Relaxed structures from a DFT study of the aqueous cleavage of the Si-H bond of Si(SiH3)2(OH)-H (a cluster model of silicon) by HF2⁻; 3 further explicit waters

They can include metastable forms and fragments. Learned potentials proposed many of the starting structures.

The reactants' complex (2 F, 15 H, 4 O and 3 Si atoms, charge -1, singlet), relaxed in B3LYP-D4 in a continuum of water:
24
pbc="F F F"
O -0.338 -1.489 -0.139
Si 0.355 -1.118 -1.61
Si -1.265 -0.401 -3.161
Si 2.038 0.516 -1.398
H 0.984 -2.375 -2.099
F -1.184 2.142 0.924
F -2.205 0.085 0.724
O 1.143 1.665 2.259
O 1.059 -1.118 2.288
O -1.638 -0.961 3.219
H -1.078 -0.9 0.18
H -0.622 -0.175 -4.484
H -2.347 -1.409 -3.325
H -1.881 0.878 -2.716
H 2.736 0.677 -2.704
H 3.044 0.131 -0.372
H 1.46 1.831 -1.016
H -1.669 1.202 0.822
H 1.871 2.065 1.762
H 0.332 1.894 1.753
H 0.678 -1.332 1.409
H 1.168 -0.139 2.267
H -0.678 -1.078 3.047
H -1.963 -0.589 2.373

The products' complex (2 F, 15 H, 4 O and 3 Si atoms, charge -1, singlet), relaxed in B3LYP-D4 in a continuum of water:
24
pbc="F F F"
O 0.046 0.004 1.452
Si 0.7 -1.078 0.434
Si 0.696 -3.179 1.494
Si 2.782 -0.401 -0.446
H -3.201 -1.677 0.852
F -0.287 -1.238 -0.885
F -0.07 2.426 0.989
O -2.676 2.187 0.358
O -1.779 0.974 -2.093
O 0.264 2.75 -1.568
H -2.948 -0.96 0.873
H 1.138 -4.234 0.545
H -0.669 -3.511 1.983
H 1.631 -3.157 2.65
H 2.674 0.905 -1.149
H 3.767 -0.267 0.66
H 3.284 -1.419 -1.407
H -1.75 2.331 0.668
H 0.03 1.015 1.256
H -2.544 1.733 -0.5
H -1.422 0.129 -1.773
H -1.016 1.598 -2.007
H 1.142 2.42 -1.808
H 0.208 2.648 -0.577

An intermediate (2 F, 15 H, 4 O and 3 Si atoms, charge -1, singlet), relaxed in B3LYP-D4 in a continuum of water:
24
pbc="F F F"
O -0.379 1.921 -0.2
Si -0.408 0.366 0.774
Si 1.814 -0.266 0.321
Si -0.865 1.42 2.821
H -1.527 -0.167 -0.043
F -0.504 -1.26 1.748
F 1.159 3.654 0.317
O -0.411 -1.842 -2.532
O -0.14 0.892 -2.767
O -0.893 -3.126 -0.124
H -0.301 1.695 -1.157
H 2.53 0.646 -0.618
H 2.61 -0.286 1.583
H 1.912 -1.639 -0.251
H 0.174 1.076 3.833
H -0.932 2.908 2.752
H -2.168 0.952 3.377
H 0.477 2.875 0.082
H -1.118 -2.156 -3.116
H -0.586 -2.279 -1.662
H -0.236 -0.087 -2.664
H 0.764 1.019 -3.092
H -0.23 -3.822 -0.002
H -0.741 -2.495 0.62
